Relaxed structures from a DFT study of a Si dangling bond (backed by two Si and one Ge) near the interface of HfO2/SiO2 on Si0.5Ge0.5(001) strained to Si

They can include metastable forms and reference structures, such as a clean host or a free molecule. Learned potentials proposed many of the starting structures, and made any amorphous part.

A periodic cell (Ge80H7Hf66O260Si164, charge -1), relaxed in HSE06:
577
Lattice="10.8885 10.8885 0 -10.8885 10.8885 0 1.0953 -0.3708 38.3968" pbc="T T T"
O -8.037 13.612 0.012
O 2.851 13.611 0.012
O -2.565 8.1 0.064
O -2.566 18.988 0.063
Si 1.97 7.044 0.248
Si -1.426 9.253 0.152
Si -6.855 9.425 0.241
Si 4.033 9.425 0.242
Si -6.858 14.728 0.174
Si 4.03 14.728 0.175
Si 1.969 17.932 0.248
Si -1.426 20.141 0.152
Si 1.601 1.717 0.28
Si 1.601 12.605 0.28
Si -3.672 6.953 0.356
Si -3.414 12.677 0.448
Si 7.475 12.677 0.449
Si -3.672 17.841 0.355
Si -1.781 3.597 0.456
Si -1.781 14.486 0.455
Si 0.206 8.094 1.45
Ge -5.286 8.212 1.538
Ge 5.603 8.211 1.537
Si -8.056 10.965 1.511
Si 2.832 10.965 1.511
Si 0.206 18.982 1.45
Si 3.015 5.468 1.581
Si -2.421 10.91 1.579
Si 8.468 10.909 1.58
Si -5.247 13.624 1.56
Si 5.641 13.623 1.56
Si 3.015 16.357 1.581
Ge 0.071 2.782 1.678
Si -2.581 5.394 1.694
Ge 0.07 13.671 1.678
Si -2.581 16.282 1.694
Si -1.126 6.775 2.941
Ge -9.352 9.503 2.895
Ge 1.536 9.504 2.895
Si -6.638 12.255 2.92
Si 4.249 12.254 2.92
Si -1.126 17.663 2.94
Ge 1.544 4.18 2.987
Ge -6.579 6.827 3.028
Ge 4.31 6.826 3.028
Ge -3.879 9.584 2.957
Ge 7.009 9.582 2.957
Ge 1.543 15.069 2.987
Ge -1.142 1.304 3.11
Ge -3.967 4.079 3.076
Ge -1.143 12.193 3.11
Ge -3.967 14.967 3.075
Si -2.504 8.151 4.305
Si -7.976 13.617 4.316
Si 2.911 13.617 4.316
Si -2.503 19.038 4.306
Si -2.535 2.722 4.423
Si 0.162 5.477 4.416
Si -7.971 8.211 4.366
Si 2.917 8.21 4.365
Si -5.31 10.902 4.354
Si 5.577 10.899 4.352
Si -2.536 13.611 4.425
Si 0.161 16.366 4.417
Ge -5.264 5.476 4.502
Ge 5.624 5.475 4.502
Ge -10.635 10.827 4.458
Ge 0.252 10.827 4.458
Ge 1.609 1.393 5.815
Si -1.173 4.086 5.794
Ge 4.186 4.081 5.807
Ge 1.567 6.83 5.765
Ge -3.829 6.86 5.834
Ge 7.061 6.857 5.834
Si -6.621 9.542 5.779
Ge -1.217 9.494 5.796
Si 4.266 9.54 5.779
Ge 9.674 9.491 5.796
Ge -3.913 12.232 5.769
Ge 6.976 12.228 5.764
Ge 1.606 12.283 5.815
Si -1.174 14.975 5.795
Ge 4.183 14.972 5.806
Ge 1.566 17.719 5.765
Si 0.164 2.724 7.191
Si -2.497 5.435 7.207
Si 2.896 5.489 7.206
Si -5.278 8.193 7.197
Ge 0.183 8.152 7.218
Si 5.61 8.188 7.196
Si -7.936 10.895 7.206
Si -2.539 10.9 7.184
Si 2.949 10.893 7.203
Si 8.352 10.9 7.18
Ge -5.275 13.614 7.193
Si 0.161 13.614 7.193
Ge 5.615 13.615 7.185
Si -2.497 16.322 7.212
Si 2.897 16.381 7.207
Ge 0.187 19.043 7.221
Si -1.195 1.357 8.568
Ge -3.895 4.099 8.608
Ge 1.551 4.099 8.579
Si -6.618 6.814 8.585
Si 4.273 6.805 8.586
Ge -9.32 9.549 8.616
Ge -3.874 9.535 8.594
Ge 7.018 9.53 8.588
Ge 1.562 9.551 8.613
Si -1.199 12.248 8.572
Ge -6.622 12.262 8.645
Ge 4.264 12.266 8.636
Ge -3.894 14.986 8.616
Ge 1.547 14.993 8.578
Ge -1.196 6.802 8.652
Ge -1.192 17.688 8.654
Si 2.938 2.8 10.005
Si 5.588 5.442 10.004
Si -7.931 8.174 9.993
Si -2.539 8.191 10.041
Si 2.948 8.165 9.981
Si 8.356 8.195 10.041
Si 0.105 10.869 9.969
Ge 5.679 10.911 10.038
Si 11.002 10.874 9.966
Si -2.55 13.572 9.992
Si 8.348 13.581 9.978
Si 2.942 13.696 9.998
Si 5.595 16.341 9.991
Ge 0.192 5.433 10.059
Ge -5.213 10.906 10.054
Ge 0.197 16.326 10.069
Ge 1.555 1.352 11.247
Ge 1.544 12.255 11.232
Ge -1.261 4.068 11.413
Ge -3.933 6.812 11.39
Ge 1.591 6.849 11.432
Ge 6.97 6.8 11.386
Ge -6.584 9.512 11.437
Si -1.218 9.547 11.448
Ge 4.302 9.513 11.409
Si 9.689 9.543 11.442
Ge -1.264 14.957 11.412
Si 4.292 15.014 11.443
Ge 1.597 17.743 11.44
Si 4.298 4.099 11.46
Ge -3.856 12.269 11.527
Ge 7.038 12.275 11.504
Si 2.922 10.974 12.642
Ge 0.165 2.635 12.699
Si -7.946 10.986 12.673
Ge 0.162 13.525 12.704
Si -2.589 5.477 12.805
Si 2.972 5.501 12.824
Si 0.155 8.186 12.795
Si -2.593 16.353 12.822
Si 2.998 16.418 12.838
Si 0.177 19.093 12.811
Ge -5.201 8.185 12.937
Ge 5.673 8.168 12.907
Si -2.575 10.806 12.946
Si 8.348 10.838 12.918
Si -5.299 13.599 12.909
Si 5.621 13.646 12.868
Ge 1.559 4.06 14.02
Ge 1.607 9.604 14.028
Ge 1.56 14.971 14.002
Ge -9.245 9.6 14.051
Si 4.243 12.21 14.14
Si -1.195 17.715 14.149
Si -1.212 6.833 14.157
Si -6.596 12.115 14.225
Ge -1.146 12.167 14.244
Ge 9.756 12.176 14.257
Ge -3.935 14.999 14.303
Ge 6.959 15.028 14.295
Ge 4.206 6.88 14.374
Ge 4.193 17.819 14.402
Ge 7.035 9.517 14.467
Ge -3.945 9.578 14.536
Si 0 5.226 15.322
Si 0.006 16.112 15.329
Si 2.672 2.485 15.358
Si 2.637 13.402 15.363
Si 0.565 0.193 15.51
Si -2.193 2.992 15.47
Si 3.265 8.797 15.513
Si 5.057 10.448 15.49
Si 0.549 11.087 15.507
Si -2.185 13.869 15.48
Si -5.042 5.795 15.64
Si 5.853 5.772 15.648
Si -7.535 8.902 15.555
Si 8.265 7.826 15.764
Si -2.65 7.869 15.756
O 1.562 1.415 15.914
O -1.084 4.119 15.929
Si -5.762 10.568 15.862
O 1.568 12.294 15.91
O -1.075 15.002 15.928
O -3.818 6.775 16.081
O 7.065 6.773 16.079
H 0.742 5.873 16.425
H 0.748 16.756 16.433
O 3.096 3.302 16.706
O 3.094 14.186 16.713
O -2.704 13.114 16.829
O 8.145 13.134 16.816
O 0.336 10.284 16.923
H 5.3 10.923 16.883
O 0.332 21.177 16.929
O 2.512 8.694 16.998
O 2.505 19.583 16.994
O 5.143 5.421 17.07
O 5.163 16.277 17.061
O -1.932 8.069 17.241
O -1.935 18.952 17.247
Si 1.309 9.377 17.865
Si 1.317 20.266 17.861
Si 2.616 3.37 18.244
O -0.817 5.917 18.331
Si -3.001 13.62 18.328
Si 7.886 13.615 18.331
Si 2.616 14.264 18.254
O 6.491 14.429 18.311
O -4.381 14.456 18.253
O -0.816 16.806 18.331
O 1.1 3.987 18.371
O 1.098 14.871 18.376
Si 5.329 4.647 18.46
Si -1.068 7.507 18.495
O 0.368 8.25 18.538
Si 5.331 15.537 18.466
Si -1.061 18.396 18.503
O 0.368 19.141 18.539
O -1.63 3.475 18.801
O -1.63 14.37 18.81
O 3.843 4.194 18.947
O -8.209 12.786 18.879
O 2.69 12.785 18.88
Si -0.349 4.491 18.953
O 1.991 10.255 19.043
O 3.838 15.093 18.95
Si -0.35 15.382 18.959
O -8.908 10.251 19.055
O -3.386 12.408 19.297
O 7.528 12.367 19.269
O -4.951 5.59 19.639
O 5.939 5.577 19.641
Si -8.801 11.656 19.843
Si 2.092 11.656 19.845
O -1.839 7.759 19.938
O -1.84 18.647 19.941
O 0.587 1.283 20.224
O 0.592 12.171 20.221
O -4.188 10.088 20.305
O 6.696 10.079 20.3
O -0.135 4.71 20.532
O -0.131 15.606 20.536
Si -3.325 11.449 20.574
Si 7.565 11.438 20.571
O 9.153 11.141 20.798
O -1.733 11.153 20.781
Si -4.488 5.194 21.138
Si -4.488 16.079 21.142
O -7.933 11.506 21.195
O 2.961 11.501 21.193
Si -0.471 1.037 21.387
O -3.043 4.545 21.413
Si -0.47 11.929 21.383
O -3.042 15.432 21.419
Si -1.663 7.992 21.533
Si -1.66 18.881 21.536
Hf -4.862 8.804 21.61
Hf 6.028 8.8 21.618
O -4.494 6.664 21.844
O 6.397 6.663 21.843
O -5.585 15.051 21.784
O 5.304 15.053 21.777
O -0.506 8.949 21.941
O -0.501 19.836 21.942
O 3.28 5.775 22.003
O -3.788 12.11 21.966
O 7.089 12.111 21.953
O 3.281 16.663 22.003
Hf -1.145 4.473 22.138
Hf -1.144 15.362 22.14
O -0.832 2.418 22.234
O -6.704 8.245 22.227
O 4.183 8.244 22.218
O -0.828 13.309 22.232
O -1.545 6.579 22.384
O -3.01 8.558 22.354
O 7.881 8.559 22.357
O -1.543 17.468 22.387
O 2.868 3.17 22.514
Si 3.911 4.384 22.532
O 1.587 7.718 22.479
O 2.871 14.056 22.51
Si 3.912 15.271 22.53
O 1.588 18.605 22.483
O 0.186 0.287 22.667
Si 3.046 7.203 22.702
O 0.185 11.176 22.663
Si 3.047 18.091 22.705
O -5.434 10.262 22.902
O 5.452 10.262 22.901
Hf -7.733 11.94 23.102
Hf 3.158 11.94 23.103
O 0.412 4.817 23.475
Hf 0.725 9.247 23.453
O 0.414 15.706 23.477
Hf 0.727 20.135 23.455
Hf -3.283 6.642 23.647
O -8.265 9.974 23.611
O 2.623 9.973 23.608
Hf -3.281 17.53 23.648
Hf -4.284 11.747 23.848
Hf 6.605 11.749 23.843
O -5.974 12.834 23.9
O 4.915 12.835 23.898
O 1.607 1.833 24.055
O 1.608 12.721 24.053
O 3.865 4.616 24.186
O -4.392 5.019 24.157
O 3.866 15.502 24.184
O -4.391 15.908 24.159
Hf -0.427 1.555 24.278
O -2.009 4.877 24.273
Hf -0.427 12.444 24.276
O -2.456 12.883 24.335
O 8.429 12.882 24.33
O -2.008 15.766 24.274
O 3.376 7.225 24.375
O -4.977 7.616 24.383
O 5.91 7.618 24.378
Hf -6.412 9.201 24.446
Hf 4.474 9.204 24.448
O 3.377 18.11 24.377
Hf 1.866 3.843 24.503
Hf 1.868 14.731 24.504
O 0.6 7.841 24.986
O 0.601 18.729 24.989
Hf -0.438 6.044 25.053
O -2.134 7.45 25.107
O -0.223 10.623 25.061
O 10.665 10.622 25.063
Hf -0.437 16.933 25.055
O -2.133 18.339 25.108
O -4.643 10.166 25.222
O 6.246 10.168 25.218
Hf 5.071 5.931 25.321
Hf -3.361 14.508 25.343
Hf 7.527 14.508 25.342
Hf 5.071 16.818 25.321
O -7.151 11.233 25.399
O 3.738 11.232 25.396
O 0.139 3.078 25.588
O 0.141 13.965 25.588
O 1.401 5.497 25.782
O 1.402 16.384 25.784
O -4.29 12.577 25.854
O 6.599 12.577 25.852
Hf -6.326 13.088 26.032
Hf 4.564 13.088 26.032
O 2.739 3.018 26.22
O 2.74 13.905 26.22
Hf 2.183 7.328 26.335
O -5.276 14.908 26.265
O 5.613 14.907 26.264
Hf 2.184 18.217 26.336
O -7.153 8.786 26.35
O 3.736 8.786 26.351
O -4.162 6.277 26.661
O 6.726 6.28 26.66
O 3.781 6.039 26.836
O -2.252 9.776 26.847
O 8.637 9.776 26.847
O 3.782 16.926 26.838
O -1.075 6.007 26.931
O -1.075 16.895 26.932
Hf -2.559 7.588 27.106
Hf 8.33 7.589 27.107
Hf -0.332 10.436 27.114
Hf 10.557 10.436 27.115
Hf -4.035 10.654 27.079
Hf 6.854 10.655 27.077
O 1.485 0.781 27.184
O -2.875 3.762 27.238
O 1.309 9.13 27.199
Hf -7.839 10.48 27.236
Hf 3.049 10.48 27.236
O 1.485 11.67 27.184
O -2.874 14.652 27.239
O 1.309 20.018 27.2
O -0.931 1.464 27.37
O -0.93 12.353 27.371
Hf 0.965 2.719 27.485
Hf 0.965 13.608 27.485
O -6.168 11.798 27.675
O 4.721 11.797 27.674
O -4.355 8.833 27.888
O 6.532 8.835 27.887
Hf -4.349 4.925 28.225
Hf -4.35 15.814 28.225
O -0.886 7.942 28.346
O -0.885 18.831 28.347
O 1.969 6.91 28.393
O 1.97 17.798 28.394
O -0.474 3.921 28.527
O -3.599 12.037 28.508
O 7.289 12.037 28.507
O -0.474 14.81 28.528
O 2.269 3.795 28.645
O 2.269 14.683 28.645
Hf -1.987 13.395 28.706
Hf 8.902 13.394 28.706
Hf 3.406 5.478 28.818
O -5.952 14.579 28.8
O 4.937 14.578 28.799
Hf 3.407 16.366 28.819
O -2.834 6.18 28.873
O -2.835 17.07 28.873
Hf -0.903 5.866 29.071
Hf -0.903 16.754 29.072
O -5.642 6.405 29.173
O 5.246 6.406 29.172
O -8.088 9.724 29.201
O 2.8 9.725 29.2
O -0.237 10.335 29.195
O 10.651 10.335 29.196
Hf 0.859 8.517 29.302
Hf 0.86 19.406 29.303
Hf -5.264 12.779 29.528
Hf 5.625 12.778 29.529
O 0.952 1.875 29.685
Hf -5.089 8.342 29.716
Hf 5.799 8.343 29.715
O 0.952 12.764 29.684
O -3.562 14.36 29.737
O 7.327 14.359 29.737
O -5.453 10.493 29.975
O 5.435 10.493 29.976
O -7.128 12.404 30.223
O 3.76 12.403 30.223
O 0.204 6.942 30.437
O 0.205 17.83 30.437
Hf 2.387 2.978 30.526
Hf 2.387 13.866 30.526
O -1.591 12.765 30.593
O 9.297 12.764 30.593
O 2.925 5.113 30.701
O -3.48 8.22 30.701
O 7.408 8.221 30.7
O 2.925 16.001 30.701
Hf -7.248 10.374 30.848
Hf 3.64 10.374 30.848
Hf 0.034 11.379 30.907
Hf 10.922 11.379 30.908
O -1.316 4.65 31.082
O -1.317 15.539 31.082
O -6.444 8.489 31.22
O 4.444 8.489 31.219
O 0.929 9.362 31.21
O 0.929 20.25 31.211
O -5.005 13.39 31.572
O 5.883 13.39 31.572
Hf -2.93 14.132 31.726
Hf 7.959 14.132 31.726
O 1.976 0.849 31.925
O 1.976 11.737 31.924
O 1.096 3.691 31.986
O 1.096 14.579 31.985
Si -0.274 4.495 32.294
Si -3.143 8.41 32.266
Si 7.746 8.411 32.266
Si -0.274 15.384 32.294
O 3.541 3.392 32.385
O -3.781 4.924 32.417
O 3.54 14.28 32.386
O -3.781 15.813 32.417
O -1.685 7.847 32.522
Hf 0.304 7.868 32.471
O -1.685 18.736 32.521
Hf 0.304 18.756 32.472
O 2.43 7.218 32.584
O -3.389 9.954 32.647
O 7.499 9.954 32.647
O -0.978 10.989 32.6
O 9.91 10.989 32.601
O 2.43 18.106 32.585
Hf 2.547 5.191 32.782
Si -6.03 13.492 32.841
Si 4.859 13.492 32.841
Hf 2.547 16.08 32.783
O 0.385 5.813 32.938
O 0.384 16.701 32.938
O -7.642 9.844 33.021
O 3.246 9.844 33.02
O -3.044 12.595 32.954
O 7.844 12.596 32.955
O -4.347 7.592 33.083
O 6.542 7.593 33.082
O -6.609 12.012 33.201
O 4.28 12.011 33.202
O 4.767 5.958 33.269
Hf -6.798 7.957 33.285
Hf 4.091 7.957 33.285
Si -2.445 11.138 33.251
Si 8.443 11.139 33.252
Si -8.115 11.364 33.314
Si 2.773 11.364 33.314
O 4.767 16.846 33.27
O -1.075 3.577 33.4
Si -4.475 5.943 33.423
Si 6.414 5.944 33.423
O -1.075 14.466 33.399
O -5.436 14.201 34.181
O 5.452 14.201 34.182
O 0.321 8.714 34.265
O 0.321 19.602 34.265
O 1.948 0.779 34.628
O 1.948 11.667 34.628
O 2.477 5.212 34.74
O 2.476 16.1 34.74
O -3.669 5.846 34.837
O -3.669 16.735 34.836
O -2.594 10.957 34.872
O 8.295 10.957 34.873
Si -0.869 3.425 35.062
O 3.454 7.622 35.14
Si -0.869 14.313 35.061
O 3.454 18.51 35.14
O 0.652 2.869 35.415
O 0.651 13.758 35.414
O -1.22 4.905 35.588
O -1.595 7.454 35.58
O -2.067 13.389 35.582
O 8.822 13.388 35.583
O -1.22 15.793 35.587
O -1.596 18.342 35.58
O 3.511 2.523 35.658
Si -0.103 8.133 35.701
O 3.511 13.412 35.658
Si -5.753 13.674 35.709
Si 5.135 13.674 35.71
Si -0.103 19.021 35.701
Si 1.985 1.936 35.772
Si -2.367 6.049 35.799
Si 2.48 6.46 35.763
O -4.664 12.452 35.827
O 6.225 12.452 35.827
Si 1.985 12.825 35.772
Si -2.367 16.937 35.798
Si 2.48 17.348 35.764
Si -3.053 12.129 35.883
Si 7.835 12.129 35.884
O 0.974 6.983 36.046
O 0.974 17.871 36.046
O -0.048 9.2 36.953
O -5.423 14.66 36.965
O 5.465 14.66 36.966
O -0.048 20.088 36.953
O 1.906 1.221 37.219
O 2.896 5.891 37.226
O 1.906 12.11 37.219
O 2.895 16.779 37.226
O -2.976 5.955 37.297
O -2.976 16.842 37.296
H -5.165 9.605 37.391
H 5.723 9.606 37.391
O -2.738 11.673 37.386
O 8.15 11.673 37.387
H -0.23 3.645 37.514
H -0.23 14.534 37.514
O -6.88 7.937 38.224
O 4.008 7.938 38.224
